Relaxed crystal structures

YAgSe2 (P3m1), relaxed in HSE06:
{"group": "P3m1", "cell": {"a": 4.196, "c": 6.969}, "sites": [["Ag", "1a", 0, 0, 0], ["Y", "1b", "1/3", "2/3", 0.4192], ["Se", "1a", 0, 0, 0.6275], ["Se", "1c", "2/3", "1/3", 0.1835]]}

LuAgS2 (I41/amd), relaxed in HSE06:
{"group": "I4_1/amd", "origin": 1, "cell": {"a": 5.348, "c": 12.023}, "sites": [["Lu", "4a", 0, 0, 0], ["Ag", "4b", 0, 0, 0.5], ["S", "8e", 0, 0, 0.2235]]}

YAgSe2 (I41/amd), relaxed in HSE06:
{"group": "I4_1/amd", "origin": 1, "cell": {"a": 5.683, "c": 12.225}, "sites": [["Y", "4a", 0, 0, 0], ["Ag", "4b", 0, 0, 0.5], ["Se", "8e", 0, 0, 0.2338]]}

YAgS2 (I41/amd), relaxed in HSE06:
{"group": "I4_1/amd", "origin": 1, "cell": {"a": 5.413, "c": 12.13}, "sites": [["Y", "4a", 0, 0, 0], ["Ag", "4b", 0, 0, 0.5], ["S", "8e", 0, 0, 0.2256]]}

YAgSe2 (R-3m), relaxed in HSE06:
{"group": "R-3m", "cell": {"a": 4.145, "c": 19.561}, "sites": [["Y", "3a", 0, 0, 0], ["Ag", "3b", 0, 0, 0.5], ["Se", "6c", 0, 0, 0.2523]]}

LuAgSe2 (R-3m), relaxed in HSE06:
{"group": "R-3m", "cell": {"a": 4.073, "c": 19.752}, "sites": [["Lu", "3a", 0, 0, 0], ["Ag", "3b", 0, 0, 0.5], ["Se", "6c", 0, 0, 0.2539]]}

LuAgSe2 (P3m1), relaxed in HSE06:
{"group": "P3m1", "cell": {"a": 4.119, "c": 7.035}, "sites": [["Ag", "1a", 0, 0, 0], ["Lu", "1b", "1/3", "2/3", 0.4278], ["Se", "1a", 0, 0, 0.6331], ["Se", "1c", "2/3", "1/3", 0.1973]]}

LuAgSe2 (R-3m), relaxed in r2SCAN:
{"group": "R-3m", "cell": {"a": 4.061, "c": 19.624}, "sites": [["Ag", "3a", 0, 0, 0], ["Lu", "3b", 0, 0, 0.5], ["Se", "6c", 0, 0, 0.2464]]}
